Relaxed crystal structures

CsAc(CO3)2 (C2/c), relaxed in r2SCAN:
{"group": "C2/c", "cell": {"a": 9.56, "b": 9.689, "c": 7.805, "beta": 118.71}, "sites": [["Cs", "4e", 0, 0.6429, 0.25], ["Ac", "4e", 0, 0.1222, 0.25], ["C", "8f", 0.7415, 0.1407, 0.8193], ["O", "8f", 0.8748, 0.0776, 0.8622], ["O", "8f", 0.6828, 0.1264, -0.0643], ["O", "8f", 0.6765, 0.2205, 0.6711]]}

CsAc(CO3)2 (R-3m), relaxed in r2SCAN:
{"group": "R-3m", "cell": {"a": 5.691, "c": 19.397}, "sites": [["Cs", "3a", 0, 0, 0], ["Ac", "3b", 0, 0, 0.5], ["C", "6c", 0, 0, 0.2419], ["O", "18h", 0.1303, 0.8697, 0.2421]]}

CsAc(CO3)2 (C2/c), relaxed in r2SCAN:
{"group": "C2/c", "cell": {"a": 9.428, "b": 10.047, "c": 7.655, "beta": 112.63}, "sites": [["Cs", "4e", 0, 0.6165, 0.25], ["Ac", "4e", 0, 0.1092, 0.25], ["C", "8f", 0.2268, 0.885, 0.2544], ["O", "8f", 0.0929, 0.8879, 0.1141], ["O", "8f", 0.2578, -0.0211, 0.3769], ["O", "8f", 0.3215, 0.7911, 0.2685]]}

CsIn(CO3)2 (C2/c), relaxed in r2SCAN:
{"group": "C2/c", "cell": {"a": 8.908, "b": 9.474, "c": 7.511, "beta": 115.68}, "sites": [["Cs", "4e", 0, 0.6061, 0.25], ["In", "4e", 0, 0.1457, 0.25], ["C", "8f", 0.2078, 0.8894, 0.2098], ["O", "8f", 0.077, 0.8503, 0.0583], ["O", "8f", 0.2027, -0.0015, 0.3106], ["O", "8f", 0.3453, 0.8212, 0.2731]]}

CsIn(CO3)2 (R-3c), relaxed in r2SCAN:
{"group": "R-3c", "cell": {"a": 4.998, "c": 42.083}, "sites": [["Cs", "6a", 0, 0, 0.25], ["In", "6b", 0, 0, 0], ["C", "12c", 0, 0, 0.1382], ["O", "36f", 0.2353, 0.2744, 0.1373]]}
